Relaxed structures from a DFT study of the reaction AsH3(g) → AsH2* + H* (dissociative adsorption) at the two atoms of the upper terrace's last dimer (bare Si and bare Si) on otherwise H-covered Si(001)-2×1 with rebonded SB steps

They can include metastable forms and reference structures, such as a clean host or a free molecule. Learned potentials proposed many of the starting structures, and made any amorphous part.

A slab (AsH93Si204), relaxed in r2SCAN+rVV10 with the first 128 atoms held:
298
Lattice="15.3748 0 0 0 30.7495 0 0 0 25" pbc="T T F"
H 1.922 0.789 6
H 5.766 0.789 6
H 9.609 0.789 6
H 13.453 0.789 6
H 1.922 3.055 6
H 5.766 3.055 6
H 9.609 3.055 6
H 13.453 3.055 6
H 1.922 4.633 6
H 5.766 4.633 6
H 9.609 4.633 6
H 13.453 4.633 6
H 1.922 6.899 6
H 5.766 6.899 6
H 9.609 6.899 6
H 13.453 6.899 6
H 1.922 8.476 6
H 5.766 8.476 6
H 9.609 8.476 6
H 13.453 8.476 6
H 1.922 10.742 6
H 5.766 10.742 6
H 9.609 10.742 6
H 13.453 10.742 6
H 1.922 12.32 6
H 5.766 12.32 6
H 9.609 12.32 6
H 13.453 12.32 6
H 1.922 14.586 6
H 5.766 14.586 6
H 9.609 14.586 6
H 13.453 14.586 6
H 1.922 16.164 6
H 5.766 16.164 6
H 9.609 16.164 6
H 13.453 16.164 6
H 1.922 18.43 6
H 5.766 18.43 6
H 9.609 18.43 6
H 13.453 18.43 6
H 1.922 20.007 6
H 5.766 20.007 6
H 9.609 20.007 6
H 13.453 20.007 6
H 1.922 22.273 6
H 5.766 22.273 6
H 9.609 22.273 6
H 13.453 22.273 6
H 1.922 23.851 6
H 5.766 23.851 6
H 9.609 23.851 6
H 13.453 23.851 6
H 1.922 26.117 6
H 5.766 26.117 6
H 9.609 26.117 6
H 13.453 26.117 6
H 1.922 27.695 6
H 5.766 27.695 6
H 9.609 27.695 6
H 13.453 27.695 6
H 1.922 29.961 6
H 5.766 29.961 6
H 9.609 29.961 6
H 13.453 29.961 6
Si 1.922 1.922 6.968
Si 5.766 1.922 6.968
Si 9.609 1.922 6.968
Si 13.453 1.922 6.968
Si 1.922 5.766 6.968
Si 5.766 5.766 6.968
Si 9.609 5.766 6.968
Si 13.453 5.766 6.968
Si 1.922 9.609 6.968
Si 5.766 9.609 6.968
Si 9.609 9.609 6.968
Si 13.453 9.609 6.968
Si 1.922 13.453 6.968
Si 5.766 13.453 6.968
Si 9.609 13.453 6.968
Si 13.453 13.453 6.968
Si 1.922 17.297 6.968
Si 5.766 17.297 6.968
Si 9.609 17.297 6.968
Si 13.453 17.297 6.968
Si 1.922 21.14 6.968
Si 5.766 21.14 6.968
Si 9.609 21.14 6.968
Si 13.453 21.14 6.968
Si 1.922 24.984 6.968
Si 5.766 24.984 6.968
Si 9.609 24.984 6.968
Si 13.453 24.984 6.968
Si 1.922 28.828 6.968
Si 5.766 28.828 6.968
Si 9.609 28.828 6.968
Si 13.453 28.828 6.968
Si 0 1.922 8.327
Si 3.844 1.922 8.327
Si 7.687 1.922 8.327
Si 11.531 1.922 8.327
Si 0 5.766 8.327
Si 3.844 5.766 8.327
Si 7.687 5.766 8.327
Si 11.531 5.766 8.327
Si 0 9.609 8.327
Si 3.844 9.609 8.327
Si 7.687 9.609 8.327
Si 11.531 9.609 8.327
Si 0 13.453 8.327
Si 3.844 13.453 8.327
Si 7.687 13.453 8.327
Si 11.531 13.453 8.327
Si 0 17.297 8.327
Si 3.844 17.297 8.327
Si 7.687 17.297 8.327
Si 11.531 17.297 8.327
Si 0 21.14 8.327
Si 3.844 21.14 8.327
Si 7.687 21.14 8.327
Si 11.531 21.14 8.327
Si 0 24.984 8.327
Si 3.844 24.984 8.327
Si 7.687 24.984 8.327
Si 11.531 24.984 8.327
Si 0 28.828 8.327
Si 3.844 28.828 8.327
Si 7.687 28.828 8.327
Si 11.531 28.828 8.327
Si 0 3.844 9.63
Si 3.843 3.844 9.63
Si 7.688 3.844 9.63
Si 11.531 3.844 9.63
Si 3.858 11.526 9.615
Si 7.665 11.525 9.613
Si 11.547 11.527 9.617
Si 15.349 11.527 9.617
Si 3.864 26.91 9.616
Si 7.668 26.911 9.616
Si 11.551 26.911 9.615
Si 15.356 26.911 9.615
Si 3.869 15.38 9.669
Si 7.671 15.38 9.671
Si 11.558 15.38 9.67
Si 15.347 15.38 9.669
Si 3.874 19.22 9.709
Si 7.655 19.22 9.709
Si 11.566 19.22 9.71
Si 15.337 19.218 9.713
Si 3.869 23.056 9.669
Si 7.664 23.056 9.669
Si 11.557 23.057 9.668
Si 15.35 23.057 9.668
Si 3.844 7.717 9.792
Si 7.689 7.718 9.795
Si 11.536 7.717 9.793
Si 15.371 7.718 9.795
Si 3.846 30.719 9.794
Si 7.686 30.719 9.794
Si 11.533 30.719 9.794
Si 15.373 30.719 9.794
Si 1.922 3.844 10.944
Si 5.766 3.842 10.944
Si 9.61 3.843 10.944
Si 13.453 3.844 10.945
Si 1.917 11.497 10.869
Si 9.602 11.491 10.867
Si 1.922 26.94 10.869
Si 9.61 26.942 10.869
Si 5.762 11.576 10.953
Si 13.447 11.583 10.964
Si 1.921 15.38 10.952
Si 9.615 15.381 10.961
Si 1.92 19.218 11.005
Si 9.611 19.226 11.002
Si 1.922 23.056 10.953
Si 9.611 23.059 10.953
Si 5.766 26.858 10.958
Si 13.454 26.858 10.957
Si 5.77 15.427 11.07
Si 13.454 15.428 11.078
Si 5.766 23.01 11.073
Si 13.454 23.009 11.073
Si 1.921 7.757 11.233
Si 5.764 7.772 11.238
Si 9.615 7.757 11.234
Si 13.452 7.782 11.248
Si 5.764 19.224 11.168
Si 13.449 19.213 11.181
Si 1.922 30.679 11.234
Si 5.765 30.659 11.245
Si 9.61 30.68 11.234
Si 13.453 30.659 11.245
Si 1.916 13.394 12.162
Si 9.632 13.387 12.165
Si 1.922 25.043 12.161
Si 9.611 25.046 12.161
Si 5.76 13.468 12.334
Si 13.435 13.472 12.346
Si 1.916 17.268 12.304
Si 9.641 17.278 12.301
Si 1.921 21.167 12.304
Si 9.614 21.172 12.303
Si 5.767 24.968 12.339
Si 13.454 24.967 12.337
Si 1.922 2.01 12.428
Si 5.766 2.003 12.426
Si 9.61 2.01 12.428
Si 13.453 2.003 12.426
Si 1.922 5.678 12.428
Si 5.766 5.682 12.425
Si 9.611 5.677 12.427
Si 13.453 5.685 12.425
Si 1.918 9.848 12.525
Si 9.632 9.845 12.524
Si 5.759 17.277 12.544
Si 1.922 28.588 12.525
Si 9.61 28.59 12.524
Si 5.762 9.87 12.55
Si 13.446 9.883 12.565
Si 13.433 17.268 12.568
Si 5.767 21.166 12.557
Si 13.452 21.164 12.554
Si 5.766 28.559 12.558
Si 13.453 28.558 12.559
Si 7.748 13.085 13.539
Si 3.845 2.638 13.641
Si 7.686 2.638 13.641
Si 11.533 2.638 13.642
Si 15.373 2.639 13.641
Si 3.845 5.049 13.64
Si 7.687 5.049 13.64
Si 11.534 5.048 13.641
Si 15.373 5.049 13.641
Si 0.053 13.135 13.565
Si 3.778 13.128 13.565
Si 11.46 13.185 13.606
Si 0.063 25.304 13.566
Si 3.782 25.304 13.566
Si 7.752 25.308 13.567
Si 11.47 25.304 13.567
Si 0.021 10.636 13.736
Si 3.82 10.628 13.733
Si 7.718 10.597 13.719
Si 11.515 10.673 13.746
Si 0.024 27.802 13.736
Si 3.82 27.803 13.736
Si 7.712 27.806 13.735
Si 11.508 27.803 13.736
Si 11.407 17.113 13.838
Si 0.108 17.179 13.802
Si 3.727 17.184 13.8
Si 7.806 17.234 13.768
Si 0.114 21.256 13.803
Si 3.728 21.258 13.802
Si 7.807 21.269 13.802
Si 11.418 21.252 13.807
Si 8.61 15.082 14.65
Si 0.704 15.067 14.9
Si 3.126 15.067 14.891
Si 0.711 23.37 14.899
Si 3.132 23.371 14.9
Si 8.403 23.379 14.9
Si 10.824 23.369 14.899
H -0.001 2.112 15.039
H 3.844 2.112 15.039
H 7.687 2.113 15.039
H 11.533 2.111 15.039
H 0 5.575 15.039
H 3.845 5.575 15.038
H 7.687 5.575 15.038
H 11.532 5.574 15.039
Si 0.711 19.216 14.978
Si 3.126 19.221 14.978
Si 8.426 19.24 14.975
Si 10.842 19.199 14.97
H 0.042 10.146 15.146
H 3.808 10.14 15.144
H 7.724 10.133 15.139
H 11.488 10.145 15.144
H 0.04 28.293 15.145
H 3.804 28.293 15.146
H 7.727 28.297 15.145
H 11.492 28.295 15.145
Si 10.944 15.061 15.155
H 0.234 15.068 16.318
H 3.614 15.068 16.308
H 0.228 23.369 16.313
H 3.617 23.369 16.313
H 7.916 23.375 16.313
H 11.307 23.373 16.313
H 0.222 19.218 16.39
H 3.623 19.216 16.388
H 7.915 19.213 16.381
H 11.306 19.223 16.391
As 7.645 15.094 16.888
H 6.147 15.096 17.046
H 8.007 13.932 17.764
H 8.011 16.231 17.795

A slab (AsH93Si204), relaxed in r2SCAN+rVV10 with the first 128 atoms held:
298
Lattice="15.3748 0 0 0 30.7495 0 0 0 25" pbc="T T F"
H 1.922 0.789 6
H 5.766 0.789 6
H 9.609 0.789 6
H 13.453 0.789 6
H 1.922 3.055 6
H 5.766 3.055 6
H 9.609 3.055 6
H 13.453 3.055 6
H 1.922 4.633 6
H 5.766 4.633 6
H 9.609 4.633 6
H 13.453 4.633 6
H 1.922 6.899 6
H 5.766 6.899 6
H 9.609 6.899 6
H 13.453 6.899 6
H 1.922 8.476 6
H 5.766 8.476 6
H 9.609 8.476 6
H 13.453 8.476 6
H 1.922 10.742 6
H 5.766 10.742 6
H 9.609 10.742 6
H 13.453 10.742 6
H 1.922 12.32 6
H 5.766 12.32 6
H 9.609 12.32 6
H 13.453 12.32 6
H 1.922 14.586 6
H 5.766 14.586 6
H 9.609 14.586 6
H 13.453 14.586 6
H 1.922 16.164 6
H 5.766 16.164 6
H 9.609 16.164 6
H 13.453 16.164 6
H 1.922 18.43 6
H 5.766 18.43 6
H 9.609 18.43 6
H 13.453 18.43 6
H 1.922 20.007 6
H 5.766 20.007 6
H 9.609 20.007 6
H 13.453 20.007 6
H 1.922 22.273 6
H 5.766 22.273 6
H 9.609 22.273 6
H 13.453 22.273 6
H 1.922 23.851 6
H 5.766 23.851 6
H 9.609 23.851 6
H 13.453 23.851 6
H 1.922 26.117 6
H 5.766 26.117 6
H 9.609 26.117 6
H 13.453 26.117 6
H 1.922 27.695 6
H 5.766 27.695 6
H 9.609 27.695 6
H 13.453 27.695 6
H 1.922 29.961 6
H 5.766 29.961 6
H 9.609 29.961 6
H 13.453 29.961 6
Si 1.922 1.922 6.968
Si 5.766 1.922 6.968
Si 9.609 1.922 6.968
Si 13.453 1.922 6.968
Si 1.922 5.766 6.968
Si 5.766 5.766 6.968
Si 9.609 5.766 6.968
Si 13.453 5.766 6.968
Si 1.922 9.609 6.968
Si 5.766 9.609 6.968
Si 9.609 9.609 6.968
Si 13.453 9.609 6.968
Si 1.922 13.453 6.968
Si 5.766 13.453 6.968
Si 9.609 13.453 6.968
Si 13.453 13.453 6.968
Si 1.922 17.297 6.968
Si 5.766 17.297 6.968
Si 9.609 17.297 6.968
Si 13.453 17.297 6.968
Si 1.922 21.14 6.968
Si 5.766 21.14 6.968
Si 9.609 21.14 6.968
Si 13.453 21.14 6.968
Si 1.922 24.984 6.968
Si 5.766 24.984 6.968
Si 9.609 24.984 6.968
Si 13.453 24.984 6.968
Si 1.922 28.828 6.968
Si 5.766 28.828 6.968
Si 9.609 28.828 6.968
Si 13.453 28.828 6.968
Si 0 1.922 8.327
Si 3.844 1.922 8.327
Si 7.687 1.922 8.327
Si 11.531 1.922 8.327
Si 0 5.766 8.327
Si 3.844 5.766 8.327
Si 7.687 5.766 8.327
Si 11.531 5.766 8.327
Si 0 9.609 8.327
Si 3.844 9.609 8.327
Si 7.687 9.609 8.327
Si 11.531 9.609 8.327
Si 0 13.453 8.327
Si 3.844 13.453 8.327
Si 7.687 13.453 8.327
Si 11.531 13.453 8.327
Si 0 17.297 8.327
Si 3.844 17.297 8.327
Si 7.687 17.297 8.327
Si 11.531 17.297 8.327
Si 0 21.14 8.327
Si 3.844 21.14 8.327
Si 7.687 21.14 8.327
Si 11.531 21.14 8.327
Si 0 24.984 8.327
Si 3.844 24.984 8.327
Si 7.687 24.984 8.327
Si 11.531 24.984 8.327
Si 0 28.828 8.327
Si 3.844 28.828 8.327
Si 7.687 28.828 8.327
Si 11.531 28.828 8.327
Si 0 3.844 9.63
Si 3.844 3.844 9.63
Si 7.688 3.843 9.63
Si 11.531 3.843 9.63
Si 3.858 11.526 9.616
Si 7.657 11.523 9.611
Si 11.541 11.527 9.617
Si 15.348 11.527 9.618
Si 3.864 26.911 9.616
Si 7.668 26.911 9.615
Si 11.551 26.911 9.615
Si 15.356 26.911 9.615
Si 3.873 15.38 9.672
Si 7.674 15.379 9.674
Si 11.559 15.38 9.669
Si 15.351 15.38 9.671
Si 3.875 19.219 9.71
Si 7.652 19.221 9.707
Si 11.565 19.221 9.707
Si 15.339 19.218 9.713
Si 3.869 23.057 9.669
Si 7.663 23.057 9.669
Si 11.557 23.057 9.668
Si 15.351 23.057 9.669
Si 3.843 7.716 9.791
Si 7.688 7.717 9.794
Si 11.536 7.716 9.792
Si 15.372 7.717 9.794
Si 3.846 30.719 9.794
Si 7.686 30.719 9.794
Si 11.533 30.719 9.794
Si 15.373 30.719 9.794
Si 1.922 3.843 10.944
Si 5.766 3.842 10.944
Si 9.61 3.841 10.944
Si 13.453 3.843 10.944
Si 1.917 11.497 10.87
Si 9.592 11.487 10.861
Si 1.922 26.94 10.869
Si 9.61 26.945 10.868
Si 5.76 11.577 10.96
Si 13.443 11.578 10.962
Si 1.924 15.38 10.955
Si 9.621 15.379 10.965
Si 1.921 19.218 11.007
Si 9.609 19.237 10.995
Si 1.923 23.056 10.953
Si 9.61 23.064 10.952
Si 5.766 26.858 10.957
Si 13.454 26.858 10.957
Si 5.775 15.425 11.078
Si 13.453 15.429 11.076
Si 5.767 23.01 11.074
Si 13.454 23.011 11.072
Si 1.921 7.756 11.233
Si 5.763 7.769 11.238
Si 9.615 7.751 11.232
Si 13.454 7.776 11.245
Si 5.764 19.223 11.173
Si 13.448 19.219 11.178
Si 1.922 30.679 11.234
Si 5.765 30.659 11.244
Si 9.61 30.681 11.233
Si 13.454 30.659 11.244
Si 1.919 13.393 12.164
Si 9.621 13.384 12.17
Si 1.923 25.043 12.161
Si 9.61 25.05 12.16
Si 5.761 13.466 12.348
Si 13.444 13.471 12.341
Si 1.921 17.269 12.307
Si 9.632 17.287 12.294
Si 1.923 21.168 12.305
Si 9.612 21.178 12.302
Si 5.767 24.969 12.339
Si 13.453 24.968 12.337
Si 1.922 2.009 12.428
Si 5.766 2.002 12.426
Si 9.61 2.009 12.428
Si 13.453 2.002 12.426
Si 1.922 5.677 12.429
Si 5.765 5.681 12.425
Si 9.611 5.674 12.427
Si 13.453 5.683 12.426
Si 1.92 9.847 12.524
Si 9.628 9.838 12.514
Si 1.922 28.588 12.525
Si 9.61 28.593 12.523
Si 5.759 9.865 12.551
Si 13.451 9.875 12.561
Si 5.761 17.276 12.555
Si 13.443 17.272 12.563
Si 5.769 21.167 12.559
Si 13.452 21.168 12.556
Si 5.765 28.559 12.558
Si 13.454 28.559 12.558
Si -0.001 2.637 13.641
Si 3.845 2.637 13.641
Si 7.686 2.637 13.641
Si 11.533 2.636 13.642
Si 3.845 5.048 13.641
Si 7.687 5.048 13.64
Si 11.534 5.047 13.642
Si 15.373 5.048 13.641
Si 0.055 13.131 13.564
Si 3.776 13.128 13.576
Si 7.742 13.065 13.565
Si 11.466 13.149 13.587
Si 0.063 25.304 13.567
Si 3.782 25.304 13.567
Si 7.752 25.313 13.567
Si 11.47 25.309 13.566
Si 0.021 10.632 13.736
Si 3.819 10.627 13.737
Si 7.717 10.577 13.721
Si 11.517 10.645 13.742
Si 0.024 27.803 13.736
Si 3.821 27.803 13.736
Si 7.712 27.808 13.734
Si 11.508 27.806 13.735
Si 0.11 17.183 13.801
Si 3.726 17.18 13.812
Si 7.809 17.246 13.784
Si 11.409 17.158 13.823
Si 0.115 21.257 13.803
Si 3.729 21.257 13.805
Si 7.809 21.276 13.805
Si 11.417 21.265 13.804
Si 8.652 15.085 14.503
Si 0.692 15.067 14.895
Si 3.109 15.065 14.901
Si 0.712 23.37 14.9
Si 3.132 23.371 14.901
Si 8.403 23.386 14.901
Si 10.822 23.378 14.9
H 0 2.111 15.039
H 3.844 2.111 15.039
H 7.687 2.112 15.039
H 11.533 2.109 15.039
H -0.001 5.575 15.039
H 3.845 5.575 15.039
H 7.687 5.575 15.038
H 11.532 5.573 15.039
Si 10.89 15.073 14.998
Si 0.711 19.218 14.981
Si 3.127 19.22 14.984
Si 10.838 19.225 14.981
Si 8.425 19.255 14.987
H 0.04 10.143 15.146
H 3.805 10.134 15.146
H 7.73 10.107 15.138
H 11.486 10.129 15.143
H 0.04 28.294 15.145
H 3.805 28.294 15.146
H 7.728 28.3 15.143
H 11.492 28.298 15.144
H 0.214 15.067 16.31
H 3.559 15.067 16.326
H 0.228 23.37 16.314
H 3.616 23.37 16.314
H 7.914 23.381 16.312
H 11.31 23.378 16.312
H 6.076 16.278 16.424
H 0.219 19.218 16.391
H 3.621 19.218 16.394
H 7.91 19.222 16.39
H 11.318 19.236 16.396
H 6.085 14.111 16.561
H 7.978 15.204 16.621
As 6.637 15.253 17.393

A slab (AsH93Si204), relaxed in r2SCAN+rVV10 with the first 128 atoms held:
298
Lattice="15.3748 0 0 0 30.7495 0 0 0 25" pbc="T T F"
H 1.922 0.789 6
H 5.766 0.789 6
H 9.609 0.789 6
H 13.453 0.789 6
H 1.922 3.055 6
H 5.766 3.055 6
H 9.609 3.055 6
H 13.453 3.055 6
H 1.922 4.633 6
H 5.766 4.633 6
H 9.609 4.633 6
H 13.453 4.633 6
H 1.922 6.899 6
H 5.766 6.899 6
H 9.609 6.899 6
H 13.453 6.899 6
H 1.922 8.476 6
H 5.766 8.476 6
H 9.609 8.476 6
H 13.453 8.476 6
H 1.922 10.742 6
H 5.766 10.742 6
H 9.609 10.742 6
H 13.453 10.742 6
H 1.922 12.32 6
H 5.766 12.32 6
H 9.609 12.32 6
H 13.453 12.32 6
H 1.922 14.586 6
H 5.766 14.586 6
H 9.609 14.586 6
H 13.453 14.586 6
H 1.922 16.164 6
H 5.766 16.164 6
H 9.609 16.164 6
H 13.453 16.164 6
H 1.922 18.43 6
H 5.766 18.43 6
H 9.609 18.43 6
H 13.453 18.43 6
H 1.922 20.007 6
H 5.766 20.007 6
H 9.609 20.007 6
H 13.453 20.007 6
H 1.922 22.273 6
H 5.766 22.273 6
H 9.609 22.273 6
H 13.453 22.273 6
H 1.922 23.851 6
H 5.766 23.851 6
H 9.609 23.851 6
H 13.453 23.851 6
H 1.922 26.117 6
H 5.766 26.117 6
H 9.609 26.117 6
H 13.453 26.117 6
H 1.922 27.695 6
H 5.766 27.695 6
H 9.609 27.695 6
H 13.453 27.695 6
H 1.922 29.961 6
H 5.766 29.961 6
H 9.609 29.961 6
H 13.453 29.961 6
Si 1.922 1.922 6.968
Si 5.766 1.922 6.968
Si 9.609 1.922 6.968
Si 13.453 1.922 6.968
Si 1.922 5.766 6.968
Si 5.766 5.766 6.968
Si 9.609 5.766 6.968
Si 13.453 5.766 6.968
Si 1.922 9.609 6.968
Si 5.766 9.609 6.968
Si 9.609 9.609 6.968
Si 13.453 9.609 6.968
Si 1.922 13.453 6.968
Si 5.766 13.453 6.968
Si 9.609 13.453 6.968
Si 13.453 13.453 6.968
Si 1.922 17.297 6.968
Si 5.766 17.297 6.968
Si 9.609 17.297 6.968
Si 13.453 17.297 6.968
Si 1.922 21.14 6.968
Si 5.766 21.14 6.968
Si 9.609 21.14 6.968
Si 13.453 21.14 6.968
Si 1.922 24.984 6.968
Si 5.766 24.984 6.968
Si 9.609 24.984 6.968
Si 13.453 24.984 6.968
Si 1.922 28.828 6.968
Si 5.766 28.828 6.968
Si 9.609 28.828 6.968
Si 13.453 28.828 6.968
Si 0 1.922 8.327
Si 3.844 1.922 8.327
Si 7.687 1.922 8.327
Si 11.531 1.922 8.327
Si 0 5.766 8.327
Si 3.844 5.766 8.327
Si 7.687 5.766 8.327
Si 11.531 5.766 8.327
Si 0 9.609 8.327
Si 3.844 9.609 8.327
Si 7.687 9.609 8.327
Si 11.531 9.609 8.327
Si 0 13.453 8.327
Si 3.844 13.453 8.327
Si 7.687 13.453 8.327
Si 11.531 13.453 8.327
Si 0 17.297 8.327
Si 3.844 17.297 8.327
Si 7.687 17.297 8.327
Si 11.531 17.297 8.327
Si 0 21.14 8.327
Si 3.844 21.14 8.327
Si 7.687 21.14 8.327
Si 11.531 21.14 8.327
Si 0 24.984 8.327
Si 3.844 24.984 8.327
Si 7.687 24.984 8.327
Si 11.531 24.984 8.327
Si 0 28.828 8.327
Si 3.844 28.828 8.327
Si 7.687 28.828 8.327
Si 11.531 28.828 8.327
Si 0 3.843 9.63
Si 3.843 3.843 9.63
Si 7.688 3.843 9.63
Si 11.531 3.843 9.629
Si 3.86 11.526 9.616
Si 7.662 11.524 9.612
Si 11.543 11.525 9.615
Si 15.351 11.526 9.616
Si 3.863 26.911 9.615
Si 7.668 26.911 9.615
Si 11.552 26.911 9.615
Si 15.356 26.911 9.615
Si 3.874 15.38 9.674
Si 7.672 15.38 9.676
Si 11.551 15.381 9.672
Si 15.349 15.381 9.672
Si 3.876 19.219 9.712
Si 7.653 19.221 9.71
Si 11.563 19.221 9.708
Si 15.342 19.219 9.712
Si 3.869 23.057 9.669
Si 7.662 23.057 9.668
Si 11.557 23.058 9.667
Si 15.352 23.057 9.668
Si -0.001 7.716 9.792
Si 3.843 7.715 9.791
Si 7.687 7.716 9.793
Si 11.534 7.715 9.791
Si -0.001 30.719 9.794
Si 3.846 30.719 9.794
Si 7.685 30.719 9.794
Si 11.534 30.72 9.794
Si 1.922 3.842 10.944
Si 5.766 3.841 10.944
Si 9.61 3.839 10.944
Si 13.453 3.841 10.944
Si 1.918 11.495 10.868
Si 9.599 11.483 10.863
Si 9.611 23.068 10.948
Si 1.922 26.94 10.869
Si 9.61 26.947 10.867
Si 5.762 11.573 10.959
Si 13.446 11.572 10.956
Si 1.924 15.382 10.956
Si 9.614 15.377 10.974
Si 1.922 19.218 11.008
Si 9.609 19.235 11.001
Si 1.923 23.056 10.953
Si 5.766 26.859 10.957
Si 13.454 26.86 10.957
Si 5.775 15.429 11.084
Si 13.449 15.43 11.076
Si 5.766 23.012 11.073
Si 13.455 23.014 11.07
Si 9.612 7.745 11.23
Si 1.921 7.754 11.232
Si 5.762 7.767 11.237
Si 13.455 7.77 11.24
Si 5.765 19.223 11.176
Si 13.45 19.224 11.174
Si 1.922 30.679 11.233
Si 5.765 30.66 11.243
Si 9.61 30.682 11.232
Si 13.454 30.66 11.243
Si 1.919 13.391 12.16
Si 9.608 13.38 12.178
Si 1.923 25.044 12.161
Si 9.61 25.052 12.158
Si 5.758 13.463 12.345
Si 13.453 13.465 12.335
Si 1.926 17.27 12.309
Si 9.613 17.283 12.311
Si 1.923 21.168 12.305
Si 9.613 21.184 12.298
Si 5.767 24.97 12.339
Si 13.454 24.971 12.337
Si 1.922 2.009 12.428
Si 5.765 2.002 12.426
Si 9.61 2.008 12.429
Si 13.453 2.002 12.426
Si 1.922 5.676 12.429
Si 5.765 5.68 12.425
Si 9.61 5.67 12.427
Si 13.453 5.68 12.426
Si 1.92 9.845 12.523
Si 9.619 9.828 12.511
Si 5.756 9.861 12.55
Si 1.922 28.589 12.525
Si 9.61 28.595 12.521
Si 13.456 9.867 12.554
Si 5.758 17.28 12.567
Si 13.453 17.279 12.558
Si 5.767 21.17 12.56
Si 13.454 21.173 12.554
Si 5.765 28.561 12.557
Si 13.455 28.561 12.557
Si -0.001 2.637 13.642
Si 3.845 2.636 13.641
Si 7.686 2.636 13.641
Si 11.533 2.635 13.642
Si -0.001 5.047 13.642
Si 3.845 5.047 13.642
Si 7.686 5.047 13.641
Si 11.533 5.046 13.642
Si 0.058 13.127 13.563
Si 3.773 13.125 13.572
Si 7.731 13.056 13.571
Si 11.478 13.106 13.57
Si 0.063 25.306 13.567
Si 3.782 25.305 13.567
Si 7.752 25.318 13.565
Si 11.47 25.316 13.564
Si 0.022 10.628 13.734
Si 3.817 10.625 13.736
Si 7.709 10.57 13.726
Si 11.516 10.611 13.734
Si 0.024 27.804 13.736
Si 3.821 27.804 13.736
Si 7.712 27.812 13.733
Si 11.508 27.811 13.733
Si 0.114 17.185 13.801
Si 3.725 17.181 13.822
Si 11.421 17.21 13.817
Si 7.795 17.259 13.819
Si 0.115 21.26 13.803
Si 3.728 21.257 13.807
Si 7.81 21.291 13.8
Si 11.418 21.284 13.799
Si 8.589 15.088 14.511
Si 10.821 15.083 14.812
Si 0.693 15.065 14.892
Si 3.108 15.061 14.897
Si 0.711 23.372 14.9
Si 3.132 23.372 14.902
Si 8.403 23.396 14.9
Si 10.822 23.391 14.9
H 0 2.11 15.039
H 3.844 2.11 15.039
H 7.686 2.11 15.039
H 11.533 2.108 15.039
H -0.001 5.574 15.039
H 3.845 5.574 15.039
H 7.687 5.574 15.038
H 11.532 5.573 15.039
Si 0.71 19.222 14.981
Si 3.125 19.222 14.989
Si 8.423 19.283 14.995
Si 10.833 19.26 14.987
H 0.038 10.138 15.144
H 3.803 10.132 15.144
H 7.727 10.092 15.139
H 11.49 10.113 15.141
H 0.04 28.296 15.145
H 3.805 28.296 15.145
H 7.728 28.303 15.142
H 11.492 28.302 15.142
H 3.556 15.043 16.322
H 0.214 15.064 16.307
H 0.227 23.371 16.314
H 3.616 23.372 16.315
H 7.913 23.386 16.311
H 11.313 23.385 16.311
H 0.213 19.222 16.39
H 3.612 19.226 16.401
H 7.925 19.277 16.402
H 11.326 19.259 16.397
H 6.256 15.036 16.896
As 6.058 16.538 16.975
H 7.355 16.73 17.739
H 5.239 16.421 18.25
